Relaxed structures from a DFT study of Mg at the coincidence interface of Mo(001) with TiN(001)

They can include metastable forms and reference structures, such as a clean host or a free molecule. Learned potentials proposed many of the starting structures, and made any amorphous part.

A periodic cell (MgMo73N36Ti36), relaxed in r2SCAN with the first 26 atoms held:
146
Lattice="6.3013 6.3013 0 -6.3013 6.3013 0 -0.3913 -0.3913 23.6406" pbc="T T T"
Ti 0.128 2.231 19.224
N -2.032 6.373 19.151
Ti 2.118 4.221 19.257
N -4.114 4.291 19.339
Ti 0.077 6.375 19.267
Ti -2.03 8.482 19.267
Ti 2.101 8.51 19.252
Ti 0.106 10.506 19.252
Ti -2.035 4.213 19.351
N 0.045 4.298 19.352
N 4.235 4.281 19.358
N 2.178 6.338 19.358
Ti -4.191 6.37 19.351
Ti 4.269 6.372 19.354
N 0.043 8.448 19.354
N -4.107 8.45 19.352
N 0.029 0.049 19.465
N -2.054 2.132 19.465
Mo -3.588 4.816 21.495
Mo -0.289 4.812 21.5
Mo 2.977 5.08 21.509
Mo -3.592 8.115 21.5
Mo -0.277 8.128 21.508
Mo -0.518 1.585 21.584
Mo 3.044 7.966 21.555
Mo -0.438 11.449 21.555
Mo 0.064 2.175 0.987
Mo -3.091 5.322 0.974
Mo 0.051 5.325 0.966
Mo 3.19 5.301 0.973
Mo -3.085 8.463 0.969
Mo 0.044 8.457 0.971
Mo 3.188 8.473 0.99
Mo 0.061 11.6 0.989
Mo -1.525 3.749 2.518
Mo 1.628 3.745 2.511
Mo -4.667 6.89 2.513
Mo -1.523 6.893 2.501
Mo 1.619 6.891 2.519
Mo -1.526 10.035 2.517
Mo 1.624 10.041 2.527
Mo 4.774 6.89 2.567
Mo 0.05 2.171 4.107
Mo -3.1 5.317 4.125
Mo 0.048 5.329 4.119
Mo 3.195 5.319 4.119
Mo -3.093 8.469 4.122
Mo 0.049 8.466 4.134
Mo 3.19 8.47 4.129
Mo 0.05 11.609 4.13
Mo -4.674 6.888 5.648
Mo -1.538 3.754 5.658
Mo 1.634 3.755 5.658
Mo -1.533 6.894 5.678
Mo 1.624 6.894 5.688
Mo 4.761 6.883 5.675
Mo -1.527 10.047 5.684
Mo 1.624 10.049 5.686
Mo 0.05 2.17 7.177
Mo -3.102 5.322 7.275
Mo 3.191 5.325 7.253
Mo 0.045 5.363 7.267
Mo -3.076 8.464 7.271
Mo 0.045 8.472 7.261
Mo 3.158 8.473 7.269
Mo 0.056 11.597 7.272
Mo -1.404 3.626 8.723
Mo 1.498 3.628 8.742
Mo -4.81 7.034 8.673
Mo 4.897 7.02 8.747
Mo -1.632 10.149 8.819
Mo 1.712 10.144 8.848
Mo -1.621 6.813 8.851
Mo 1.742 6.778 8.875
Mo 0.111 8.417 10.009
Mo 0.016 2.195 10.532
Mo 0.022 5.736 10.667
Mo 2.791 8.503 10.662
Mo -2.577 8.613 10.663
Mo -0.092 11.089 10.669
Mo -2.09 4.307 11.005
Mo 2.288 4.394 11.001
Mg -4.006 6.221 10.956
Mo 4.129 6.23 11.007
Ti 0.059 8.467 12.583
N 0.053 6.347 12.841
N 0.073 2.139 12.881
N -2.043 8.462 12.85
N 2.176 8.466 12.855
N 0.057 10.564 12.867
Ti 0.082 0.093 12.987
Ti -1.972 2.15 12.986
Ti 2.122 2.137 12.993
Ti -4.189 4.244 13.002
Ti 0.07 4.188 12.988
N -2.035 4.254 13.031
N 2.157 4.268 13.033
N -4.15 6.367 13.039
Ti -2.025 6.408 12.991
Ti 2.1 6.424 13.013
N 4.253 6.365 13.037
Ti -1.995 10.515 13.011
Ti -2.041 4.255 15.046
N -2.039 6.358 15.041
Ti 0.059 6.382 15.04
Ti -2.014 8.463 15.039
N 0.063 8.46 15.033
N -2.048 2.159 15.093
Ti 0.062 2.157 15.115
N -4.139 4.258 15.069
N 0.058 4.268 15.081
Ti 2.157 4.258 15.068
N 4.261 4.262 15.076
N -6.242 6.349 15.09
Ti -4.136 6.351 15.073
N 2.16 6.363 15.073
Ti 4.263 6.365 15.07
N -4.129 8.459 15.076
Ti 2.139 8.465 15.067
Ti 0.06 10.535 15.064
Ti 0.041 0.056 17.246
Ti -2.044 2.14 17.248
N 0.058 2.159 17.192
N -2.043 4.248 17.207
Ti -4.125 4.275 17.188
Ti 0.041 4.28 17.198
N 2.16 4.261 17.186
Ti 4.261 4.29 17.209
N -4.154 6.359 17.221
Ti -2.045 6.355 17.188
N 0.067 6.365 17.182
Ti 2.183 6.363 17.197
N 4.264 6.366 17.227
Ti -4.123 8.44 17.194
Ti 0.048 8.449 17.205
N -2.038 8.47 17.18
N 2.159 8.462 17.184
N 0.06 10.561 17.182
Mo -1.915 6.496 22.942
Mo 1.24 3.347 22.986
Mo -1.912 3.37 23.023
Mo -5.04 6.498 23.022
Mo 1.221 6.5 22.985
Mo -1.909 9.63 22.986
Mo 1.23 9.64 22.994
Mo 4.382 6.49 23.173

A slab (MgMo73N36Ti36), relaxed in r2SCAN with the first 26 atoms held:
146
Lattice="6.3013 6.3013 0 -6.3013 6.3013 0 0 0 35.49" pbc="T T F"
Ti 0.128 2.231 12.841
N -2.032 6.373 12.768
Ti 2.118 4.221 12.874
Ti 0.077 6.375 12.884
Ti -2.03 8.482 12.884
Ti 2.101 8.51 12.869
Ti 0.106 10.506 12.869
Ti -2.035 4.213 12.968
N -4.114 4.291 12.956
N 0.045 4.298 12.969
N 4.235 4.281 12.975
N 2.178 6.338 12.975
Ti -4.191 6.37 12.968
Ti 4.269 6.372 12.971
N 0.043 8.448 12.971
N -4.107 8.45 12.969
N 0.029 0.049 13.082
N -2.054 2.132 13.082
Mo -3.588 4.816 15.112
Mo -0.289 4.812 15.117
Mo 2.977 5.08 15.126
Mo -3.592 8.115 15.117
Mo -0.277 8.128 15.126
Mo -0.518 1.585 15.201
Mo 3.044 7.966 15.172
Mo -0.438 11.449 15.172
N 0.052 2.156 6.527
N -2.043 4.259 6.495
N 2.16 4.264 6.509
N -4.146 6.362 6.495
N 0.057 6.362 6.499
N 4.258 6.362 6.512
N -2.044 8.463 6.498
N 2.162 8.458 6.517
N 0.053 10.567 6.517
Ti 0.056 0.059 6.684
Ti -2.044 2.161 6.684
Ti 2.158 2.158 6.675
Ti -4.143 4.263 6.677
Ti 0.055 4.263 6.675
Ti 4.256 4.261 6.678
Ti -2.045 6.361 6.652
Ti 2.158 6.36 6.679
Ti 0.056 8.46 6.673
N -2.045 6.361 8.646
N 0.056 0.06 8.691
N -2.043 2.16 8.691
Ti 0.06 2.164 8.718
N 2.158 2.157 8.674
N -4.142 4.264 8.68
Ti -2.045 4.257 8.668
N 0.053 4.262 8.674
Ti 2.15 4.254 8.69
N 4.259 4.261 8.679
Ti -4.149 6.361 8.668
Ti 0.061 6.362 8.676
N 2.157 6.363 8.679
Ti 4.259 6.363 8.692
Ti -2.043 8.465 8.676
N 0.055 8.46 8.669
Ti 2.151 8.468 8.702
Ti 0.062 10.557 8.701
Ti 0.039 0.058 10.831
Ti -2.046 2.143 10.833
N 0.057 2.162 10.809
N -2.043 4.249 10.831
Ti -4.121 4.285 10.79
Ti 0.038 4.279 10.782
N 2.156 4.259 10.807
Ti 4.254 4.294 10.809
Ti -2.057 6.348 10.799
N -4.156 6.362 10.831
N 0.064 6.363 10.81
Ti 2.19 6.358 10.807
Ti -4.126 8.443 10.782
N -2.042 8.47 10.81
Ti 0.047 8.452 10.769
N 2.159 8.463 10.813
N 0.058 10.563 10.813
N 4.263 6.367 10.853
Mo 1.243 3.347 16.613
Mo -1.912 6.491 16.561
Mo 1.224 6.499 16.61
Mo -1.905 9.627 16.607
Mo 1.232 9.637 16.62
Mo -1.909 3.366 16.651
Mo -5.04 6.495 16.651
Mo 4.384 6.487 16.805
Mo -3.48 4.926 18.238
Mo -0.337 4.929 18.228
Mo 2.802 4.906 18.235
Mo -3.475 8.068 18.229
Mo -0.342 8.061 18.235
Mo 2.797 8.078 18.245
Mo -0.327 11.202 18.249
Mo -0.325 1.778 18.257
Mo 1.24 3.343 19.791
Mo -1.911 3.352 19.801
Mo -5.055 6.493 19.798
Mo -1.91 6.496 19.762
Mo 1.232 6.491 19.792
Mo -1.914 9.636 19.782
Mo 1.238 9.644 19.8
Mo 4.391 6.492 19.853
Mo -0.339 1.77 21.39
Mo -3.486 4.918 21.391
Mo -0.337 4.922 21.377
Mo 2.812 4.915 21.393
Mo -3.484 8.068 21.379
Mo -0.337 8.068 21.399
Mo 2.814 8.069 21.38
Mo -0.336 11.216 21.387
Mo 1.237 3.346 22.946
Mo -5.066 6.49 22.947
Mo -1.91 6.496 22.936
Mo -1.911 9.641 22.941
Mo -1.918 3.343 22.956
Mo 1.236 6.498 22.969
Mo 4.384 6.491 22.972
Mo 1.234 9.638 22.971
Mo -0.363 1.768 24.519
Mo -3.483 4.908 24.53
Mo -0.345 4.938 24.519
Mo 2.815 4.926 24.529
Mo -3.46 8.068 24.518
Mo 2.8 8.069 24.5
Mo -0.345 11.201 24.519
Mo -0.327 8.068 24.585
Mo -1.928 3.33 26.145
Mo 1.231 3.342 26.066
Mo -5.07 6.49 26.065
Mo -1.917 6.481 26.101
Mo 1.258 6.481 26.147
Mo 4.373 6.506 26.148
Mo -1.917 9.655 26.101
Mo 1.259 9.653 26.147
Mo 2.87 8.069 27.5
Mo -0.261 1.771 27.627
Mo -0.303 4.838 27.579
Mo 2.748 4.798 27.596
Mo -3.547 5.032 27.597
Mo -3.573 8.066 27.648
Mo -0.3 11.302 27.58
Mg -0.382 8.069 27.977
Mo 1.24 3.359 28.976
Mo -5.058 6.479 28.973

A slab (MgMo73N36Ti36), relaxed in r2SCAN with the first 26 atoms held:
146
Lattice="6.3013 6.3013 0 -6.3013 6.3013 0 0 0 35.49" pbc="T T F"
Ti 0.128 2.231 12.841
N -2.032 6.373 12.768
Ti 2.118 4.221 12.874
Ti 0.077 6.375 12.884
Ti -2.03 8.482 12.884
Ti 2.101 8.51 12.869
Ti 0.106 10.506 12.869
Ti -2.035 4.213 12.968
N -4.114 4.291 12.956
N 0.045 4.298 12.969
N 4.235 4.281 12.975
N 2.178 6.338 12.975
Ti -4.191 6.37 12.968
Ti 4.269 6.372 12.971
N 0.043 8.448 12.971
N -4.107 8.45 12.969
N 0.029 0.049 13.082
N -2.054 2.132 13.082
Mo -3.588 4.816 15.112
Mo -0.289 4.812 15.117
Mo 2.977 5.08 15.126
Mo -3.592 8.115 15.117
Mo -0.277 8.128 15.126
Mo -0.518 1.585 15.201
Mo 3.044 7.966 15.172
Mo -0.438 11.449 15.172
N 0.051 2.156 6.526
N -2.043 4.259 6.495
N 2.16 4.265 6.509
N -4.146 6.363 6.495
N 0.057 6.362 6.499
N 4.257 6.362 6.512
N -2.044 8.463 6.498
N 2.162 8.459 6.517
N 0.053 10.567 6.517
Ti 0.056 0.06 6.685
Ti -2.044 2.16 6.684
Ti 2.158 2.158 6.675
Ti -4.144 4.262 6.677
Ti 0.054 4.263 6.675
Ti 4.257 4.26 6.679
Ti -2.045 6.362 6.653
Ti 2.159 6.36 6.679
Ti 0.056 8.459 6.673
N -2.045 6.361 8.646
N 0.056 0.06 8.691
N -2.043 2.16 8.691
Ti 0.06 2.164 8.718
N 2.158 2.157 8.674
N -4.142 4.264 8.68
Ti -2.045 4.257 8.668
N 0.053 4.263 8.674
Ti 2.15 4.254 8.69
N 4.259 4.261 8.679
Ti -4.149 6.361 8.668
Ti 0.061 6.362 8.677
N 2.157 6.362 8.679
Ti 4.259 6.363 8.692
Ti -2.043 8.465 8.676
N 0.055 8.46 8.669
Ti 2.152 8.468 8.702
Ti 0.063 10.557 8.701
Ti 0.039 0.058 10.831
Ti -2.046 2.143 10.833
N 0.057 2.162 10.809
N -2.043 4.249 10.832
Ti -4.12 4.285 10.791
Ti 0.037 4.279 10.782
N 2.155 4.259 10.808
Ti 4.254 4.294 10.808
Ti -2.058 6.348 10.799
N -4.156 6.362 10.831
N 0.064 6.363 10.81
Ti 2.19 6.358 10.807
Ti -4.126 8.443 10.782
N -2.042 8.47 10.81
Ti 0.046 8.452 10.77
N 2.158 8.463 10.813
N 0.058 10.563 10.813
N 4.263 6.367 10.853
Mo 1.243 3.346 16.613
Mo -1.914 6.491 16.564
Mo 1.224 6.499 16.613
Mo -1.906 9.629 16.614
Mo 1.232 9.637 16.625
Mo -1.909 3.366 16.655
Mo -5.04 6.497 16.654
Mo 4.383 6.487 16.807
Mo -3.48 4.924 18.233
Mo -0.338 4.93 18.23
Mo 2.802 4.906 18.235
Mo -3.476 8.068 18.23
Mo -0.344 8.061 18.229
Mo 2.796 8.078 18.248
Mo -0.326 11.201 18.248
Mo -0.324 1.779 18.257
Mo 1.24 3.344 19.794
Mo -1.912 3.351 19.808
Mo -5.054 6.493 19.81
Mo -1.91 6.494 19.769
Mo 1.232 6.491 19.794
Mo -1.916 9.635 19.794
Mo 1.238 9.642 19.809
Mo 4.39 6.492 19.854
Mo -0.335 1.768 21.391
Mo -3.487 4.917 21.375
Mo -0.336 4.92 21.38
Mo 2.813 4.916 21.384
Mo -3.485 8.068 21.38
Mo -0.339 8.066 21.378
Mo 2.815 8.069 21.386
Mo -0.334 11.216 21.382
Mo 1.239 3.34 22.939
Mo -1.913 6.492 22.945
Mo -1.914 3.341 22.965
Mo -5.064 6.486 22.975
Mo 1.24 6.498 22.969
Mo 4.389 6.492 22.972
Mo -1.91 9.644 22.961
Mo 1.239 9.641 22.982
Mo -0.341 1.759 24.53
Mo -3.493 4.903 24.51
Mo -0.346 4.932 24.525
Mo 2.823 4.929 24.524
Mo -3.48 8.059 24.529
Mo -0.331 8.073 24.529
Mo 2.807 8.076 24.526
Mo -0.33 11.204 24.51
Mo -1.924 3.333 26.129
Mo 1.238 3.351 26.061
Mo -1.916 6.479 26.118
Mo 4.391 6.48 26.133
Mo -1.899 9.634 26.126
Mo -5.062 6.462 26.164
Mo 1.24 6.526 26.157
Mo 1.241 9.659 26.197
Mo -3.44 4.944 27.535
Mo 2.974 7.986 27.541
Mo -0.373 11.233 27.533
Mo -0.312 1.88 27.614
Mo -0.259 4.889 27.583
Mo 2.739 4.872 27.583
Mo -0.525 7.964 27.552
Mo -3.498 8.177 27.614
Mo 1.241 3.317 28.981
Mg -5.06 6.52 29.349

A slab (MgMo73N36Ti36), relaxed in r2SCAN with the first 26 atoms held:
146
Lattice="6.3013 6.3013 0 -6.3013 6.3013 0 0 0 35.49" pbc="T T F"
Ti 0.128 2.231 12.841
N -2.032 6.373 12.768
Ti 2.118 4.221 12.874
Ti 0.077 6.375 12.884
Ti -2.03 8.482 12.884
Ti 2.101 8.51 12.869
Ti 0.106 10.506 12.869
Ti -2.035 4.213 12.968
N -4.114 4.291 12.956
N 0.045 4.298 12.969
N 4.235 4.281 12.975
N 2.178 6.338 12.975
Ti -4.191 6.37 12.968
Ti 4.269 6.372 12.971
N 0.043 8.448 12.971
N -4.107 8.45 12.969
N 0.029 0.049 13.082
N -2.054 2.132 13.082
Mo -3.588 4.816 15.112
Mo -0.289 4.812 15.117
Mo 2.977 5.08 15.126
Mo -3.592 8.115 15.117
Mo -0.277 8.128 15.126
Mo -0.518 1.585 15.201
Mo 3.044 7.966 15.172
Mo -0.438 11.449 15.172
N 0.052 2.156 6.526
N -2.043 4.259 6.495
N 2.16 4.264 6.509
N -4.146 6.362 6.495
N 0.057 6.362 6.499
N 4.257 6.362 6.512
N -2.044 8.463 6.498
N 2.162 8.458 6.517
N 0.053 10.567 6.518
Ti 0.056 0.06 6.684
Ti -2.045 2.161 6.684
Ti 2.158 2.158 6.675
Ti -4.143 4.263 6.677
Ti 0.055 4.263 6.675
Ti 4.256 4.261 6.679
Ti -2.044 6.361 6.652
Ti 2.158 6.36 6.679
Ti 0.056 8.46 6.673
N -2.045 6.361 8.646
N 0.056 0.061 8.691
N -2.043 2.16 8.691
Ti 0.06 2.165 8.717
N 2.158 2.157 8.674
N -4.142 4.264 8.68
Ti -2.045 4.257 8.668
N 0.053 4.263 8.674
Ti 2.15 4.254 8.69
N 4.259 4.261 8.678
Ti -4.149 6.361 8.668
Ti 0.061 6.362 8.676
N 2.157 6.363 8.679
Ti 4.259 6.363 8.692
Ti -2.043 8.465 8.676
N 0.055 8.46 8.669
Ti 2.151 8.468 8.702
Ti 0.062 10.557 8.702
Ti 0.039 0.058 10.831
Ti -2.046 2.144 10.833
N 0.057 2.162 10.809
N -2.043 4.249 10.831
Ti -4.12 4.285 10.79
Ti 0.038 4.279 10.782
N 2.155 4.259 10.807
Ti 4.254 4.294 10.809
Ti -2.057 6.348 10.799
N -4.156 6.362 10.831
N 0.064 6.363 10.81
Ti 2.19 6.358 10.807
Ti -4.126 8.443 10.782
N -2.042 8.471 10.81
Ti 0.046 8.452 10.769
N 2.158 8.463 10.813
N 0.058 10.563 10.813
N 4.263 6.367 10.853
Mo 1.241 3.349 16.612
Mo -5.039 6.499 16.649
Mo -1.914 6.492 16.564
Mo 1.224 6.501 16.612
Mo -1.907 9.63 16.609
Mo 1.231 9.64 16.622
Mo -1.91 3.367 16.652
Mo 4.383 6.488 16.804
Mo -3.48 4.925 18.234
Mo -0.338 4.932 18.229
Mo 2.802 4.908 18.23
Mo -3.476 8.069 18.234
Mo -0.343 8.063 18.226
Mo 2.795 8.081 18.249
Mo -0.326 1.781 18.257
Mo -0.326 11.204 18.255
Mo 1.24 3.346 19.791
Mo -1.912 3.356 19.806
Mo -5.055 6.494 19.797
Mo -1.913 6.498 19.767
Mo 1.231 6.494 19.794
Mo 4.39 6.497 19.849
Mo -1.914 9.641 19.786
Mo 1.239 9.646 19.801
Mo -0.335 1.771 21.389
Mo -3.488 4.923 21.383
Mo -0.34 4.924 21.378
Mo 2.812 4.919 21.376
Mo -3.487 8.069 21.393
Mo -0.342 8.072 21.369
Mo 2.813 8.072 21.39
Mo -0.333 11.221 21.409
Mo 1.236 3.352 22.941
Mo -5.063 6.5 22.948
Mo -1.911 9.648 22.945
Mo -1.918 3.343 22.963
Mo -1.916 6.493 22.95
Mo 1.241 6.505 22.963
Mo 4.396 6.493 22.963
Mo 1.231 9.657 22.97
Mo -0.357 1.767 24.524
Mo -3.488 4.903 24.537
Mo -0.347 4.938 24.518
Mo 2.821 4.933 24.505
Mo -3.478 8.062 24.532
Mo -0.332 8.082 24.495
Mo 2.801 8.076 24.521
Mo -0.337 11.211 24.584
Mo 1.24 3.36 26.056
Mo -5.067 6.48 26.102
Mo -1.899 6.513 26.135
Mo 1.226 6.51 26.146
Mo 4.354 6.536 26.108
Mo -1.889 9.649 26.11
Mo -1.922 3.345 26.154
Mo 1.25 9.614 26.153
Mo 2.951 8.038 27.517
Mo -0.384 8.063 27.485
Mo -0.318 4.839 27.585
Mo 2.699 4.88 27.555
Mo -3.571 5.085 27.607
Mo -0.22 1.78 27.651
Mo -3.506 8.127 27.676
Mg -0.406 11.228 28.005
Mo 1.185 3.433 28.979
Mo -4.769 6.748 29.062

A slab (MgMo74N36Ti36), relaxed in r2SCAN with the first 26 atoms held:
147
Lattice="6.3013 6.3013 0 -6.3013 6.3013 0 0 0 35.49" pbc="T T F"
Ti 0.128 2.231 12.841
N -2.032 6.373 12.768
Ti 2.118 4.221 12.874
Ti 0.077 6.375 12.884
Ti -2.03 8.482 12.884
Ti 2.101 8.51 12.869
Ti 0.106 10.506 12.869
Ti -2.035 4.213 12.968
N -4.114 4.291 12.956
N 0.045 4.298 12.969
N 4.235 4.281 12.975
N 2.178 6.338 12.975
Ti -4.191 6.37 12.968
Ti 4.269 6.372 12.971
N 0.043 8.448 12.971
N -4.107 8.45 12.969
N 0.029 0.049 13.082
N -2.054 2.132 13.082
Mo -3.588 4.816 15.112
Mo -0.289 4.812 15.117
Mo 2.977 5.08 15.126
Mo -3.592 8.115 15.117
Mo -0.277 8.128 15.126
Mo -0.518 1.585 15.201
Mo 3.044 7.966 15.172
Mo -0.438 11.449 15.172
Mg 0.096 6.363 4.299
N 0.052 2.155 6.535
N -2.052 4.249 6.513
N 2.17 4.254 6.531
N -4.148 6.362 6.501
N 0.054 6.361 6.488
N 4.259 6.362 6.515
N -2.053 8.472 6.517
N 2.173 8.468 6.539
N 0.053 10.568 6.525
Ti 0.052 4.232 6.646
Ti -2.073 6.361 6.628
Ti 2.19 6.363 6.646
Ti 0.055 8.49 6.643
Ti 0.055 0.059 6.683
Ti -2.049 2.165 6.685
Ti 2.161 2.161 6.676
Ti -4.139 4.259 6.679
Ti 4.253 4.258 6.679
N -2.046 6.361 8.64
Ti 0.061 6.362 8.627
N 0.056 0.06 8.69
N -2.044 2.161 8.693
Ti 0.061 2.166 8.72
N 2.159 2.158 8.677
N -4.141 4.262 8.683
Ti -2.039 4.262 8.672
N 0.054 4.261 8.666
Ti 2.144 4.262 8.694
N 4.258 4.261 8.68
Ti -4.15 6.361 8.669
N 2.158 6.363 8.67
Ti 4.26 6.363 8.691
Ti -2.038 8.46 8.679
N 0.055 8.461 8.661
Ti 2.145 8.46 8.704
Ti 0.063 10.556 8.703
Ti 0.038 0.058 10.828
Ti -2.047 2.143 10.834
N 0.056 2.162 10.809
N -2.043 4.248 10.833
Ti -4.119 4.285 10.791
Ti 0.038 4.283 10.787
N 2.156 4.259 10.809
Ti 4.253 4.294 10.809
Ti -2.053 6.348 10.799
N -4.154 6.362 10.831
N 0.066 6.363 10.806
Ti 2.186 6.358 10.812
Ti -4.126 8.442 10.783
Ti 0.048 8.448 10.775
N -2.042 8.471 10.812
N 2.159 8.463 10.815
N 0.057 10.562 10.812
N 4.26 6.367 10.851
Mo 1.243 3.348 16.616
Mo -1.912 6.491 16.565
Mo 1.225 6.499 16.614
Mo -1.906 9.628 16.61
Mo 1.233 9.637 16.627
Mo -1.909 3.366 16.652
Mo -5.038 6.496 16.652
Mo 4.384 6.487 16.807
Mo -3.479 4.925 18.235
Mo -0.336 4.931 18.23
Mo 2.803 4.907 18.233
Mo -3.474 8.068 18.232
Mo -0.342 8.061 18.228
Mo 2.796 8.079 18.247
Mo -0.324 1.779 18.259
Mo -0.326 11.201 18.25
Mo 1.241 3.344 19.794
Mo -1.909 3.352 19.804
Mo -5.053 6.493 19.8
Mo -1.911 6.495 19.77
Mo 1.233 6.491 19.797
Mo -1.913 9.637 19.788
Mo 1.239 9.644 19.807
Mo 4.392 6.493 19.855
Mo -0.334 1.769 21.393
Mo -3.484 4.919 21.382
Mo -0.335 4.92 21.381
Mo 2.814 4.916 21.385
Mo -3.484 8.069 21.384
Mo -0.339 8.068 21.375
Mo 2.816 8.07 21.384
Mo -0.333 11.218 21.391
Mo 1.241 3.345 22.944
Mo -5.062 6.492 22.945
Mo -1.911 3.342 22.96
Mo -1.909 6.493 22.951
Mo 1.242 6.497 22.977
Mo 4.391 6.493 22.976
Mo -1.91 9.645 22.955
Mo 1.24 9.641 22.98
Mo -0.355 1.769 24.529
Mo -3.481 4.904 24.529
Mo -0.339 4.936 24.527
Mo 2.817 4.932 24.526
Mo -3.461 8.067 24.529
Mo -0.325 8.068 24.511
Mo 2.805 8.07 24.512
Mo -0.337 11.204 24.528
Mo -1.931 3.334 26.143
Mo 1.242 3.354 26.066
Mo -5.06 6.482 26.066
Mo -1.89 6.503 26.14
Mo 4.369 6.503 26.144
Mo -1.887 9.634 26.138
Mo 1.24 6.512 26.177
Mo 1.241 9.627 26.179
Mo -0.464 8.069 27.527
Mo 2.933 8.069 27.525
Mo -0.244 1.772 27.65
Mo -0.267 4.829 27.594
Mo 2.746 4.817 27.595
Mo -3.552 5.013 27.595
Mo -3.57 8.068 27.649
Mo -0.266 11.317 27.596
Mo 1.239 3.36 28.993
Mo -5.059 6.48 28.991

A slab (MgMo74N36Ti36), relaxed in r2SCAN with the first 26 atoms held:
147
Lattice="6.3013 6.3013 0 -6.3013 6.3013 0 0 0 35.49" pbc="T T F"
Ti 0.128 2.231 12.841
N -2.032 6.373 12.768
Ti 2.118 4.221 12.874
Ti 0.077 6.375 12.884
Ti -2.03 8.482 12.884
Ti 2.101 8.51 12.869
Ti 0.106 10.506 12.869
Ti -2.035 4.213 12.968
N -4.114 4.291 12.956
N 0.045 4.298 12.969
N 4.235 4.281 12.975
N 2.178 6.338 12.975
Ti -4.191 6.37 12.968
Ti 4.269 6.372 12.971
N 0.043 8.448 12.971
N -4.107 8.45 12.969
N 0.029 0.049 13.082
N -2.054 2.132 13.082
Mo -3.588 4.816 15.112
Mo -0.289 4.812 15.117
Mo 2.977 5.08 15.126
Mo -3.592 8.115 15.117
Mo -0.277 8.128 15.126
Mo -0.518 1.585 15.201
Mo 3.044 7.966 15.172
Mo -0.438 11.449 15.172
Mg -4.191 6.364 4.303
N 0.041 2.167 6.548
N -2.035 4.249 6.512
N 2.16 4.265 6.517
N -4.143 6.361 6.486
N 0.058 6.362 6.505
N 4.255 6.361 6.516
N -2.035 8.472 6.516
N 2.161 8.457 6.525
N 0.043 10.557 6.539
Ti 0.023 0.061 6.647
Ti 2.157 2.19 6.644
Ti -4.143 4.231 6.649
Ti -2.016 6.362 6.628
Ti -2.041 2.165 6.684
Ti 0.05 4.26 6.676
Ti 2.158 6.36 6.678
Ti 0.051 8.463 6.675
Ti -2.041 10.558 6.68
Ti -4.15 6.361 8.619
N -2.044 6.361 8.64
N 0.056 0.06 8.681
N -2.043 2.161 8.692
Ti 0.066 2.157 8.72
N 2.158 2.157 8.665
N -4.142 4.264 8.672
Ti -2.05 4.262 8.671
N 0.052 4.261 8.677
Ti 2.148 4.254 8.692
N 4.259 4.261 8.68
Ti 0.061 6.362 8.678
N 2.157 6.363 8.678
Ti 4.259 6.363 8.692
Ti -2.049 8.459 8.678
N 0.054 8.462 8.672
Ti 2.15 8.468 8.704
Ti 0.069 10.566 8.705
Ti 0.044 0.058 10.839
Ti -2.045 2.143 10.833
N 0.057 2.161 10.811
N -2.044 4.248 10.833
Ti -4.122 4.288 10.796
Ti 0.036 4.28 10.782
N 2.156 4.258 10.807
Ti 4.255 4.294 10.809
Ti -2.062 6.349 10.8
N -4.158 6.362 10.827
N 0.062 6.363 10.81
Ti 2.191 6.357 10.805
Ti -4.128 8.439 10.788
N -2.043 8.471 10.812
Ti 0.046 8.451 10.771
N 2.159 8.464 10.812
N 0.058 10.563 10.815
N 4.266 6.367 10.851
Mo 1.241 3.347 16.615
Mo -1.914 6.491 16.565
Mo 1.223 6.498 16.614
Mo -1.907 9.628 16.61
Mo 1.231 9.637 16.627
Mo -1.91 3.365 16.653
Mo -5.04 6.496 16.652
Mo 4.383 6.487 16.806
Mo -3.482 4.924 18.234
Mo -0.339 4.93 18.23
Mo 2.8 4.906 18.233
Mo -3.476 8.067 18.231
Mo -0.345 8.06 18.228
Mo 2.794 8.078 18.247
Mo -0.326 1.778 18.258
Mo -0.328 11.201 18.25
Mo 1.238 3.343 19.794
Mo -1.913 3.351 19.804
Mo -5.056 6.492 19.8
Mo -1.914 6.494 19.769
Mo 1.229 6.49 19.797
Mo -1.917 9.636 19.788
Mo 1.236 9.643 19.807
Mo 4.388 6.492 19.854
Mo -0.338 1.768 21.393
Mo -3.488 4.917 21.382
Mo -0.339 4.919 21.38
Mo 2.81 4.915 21.385
Mo -3.488 8.067 21.384
Mo -0.343 8.066 21.375
Mo 2.812 8.068 21.384
Mo -0.338 11.216 21.39
Mo 1.236 3.344 22.943
Mo -5.066 6.491 22.945
Mo -1.916 3.341 22.96
Mo -1.914 6.492 22.951
Mo 1.237 6.495 22.977
Mo 4.386 6.492 22.976
Mo -1.914 9.643 22.955
Mo 1.236 9.64 22.98
Mo -0.36 1.768 24.528
Mo -3.487 4.902 24.528
Mo -0.344 4.934 24.527
Mo 2.811 4.93 24.525
Mo -3.467 8.066 24.528
Mo -0.331 8.066 24.511
Mo 2.8 8.068 24.512
Mo -0.342 11.202 24.528
Mo -1.937 3.332 26.143
Mo 1.236 3.352 26.066
Mo -5.066 6.48 26.066
Mo -1.895 6.501 26.14
Mo 4.363 6.501 26.144
Mo -1.893 9.632 26.138
Mo 1.234 6.51 26.177
Mo 1.236 9.625 26.179
Mo -0.469 8.066 27.526
Mo 2.928 8.067 27.525
Mo -0.25 1.77 27.649
Mo -0.273 4.827 27.593
Mo 2.74 4.815 27.595
Mo -3.557 5.011 27.595
Mo -3.576 8.066 27.648
Mo -0.272 11.315 27.596
Mo 1.233 3.358 28.992
Mo -5.065 6.478 28.99
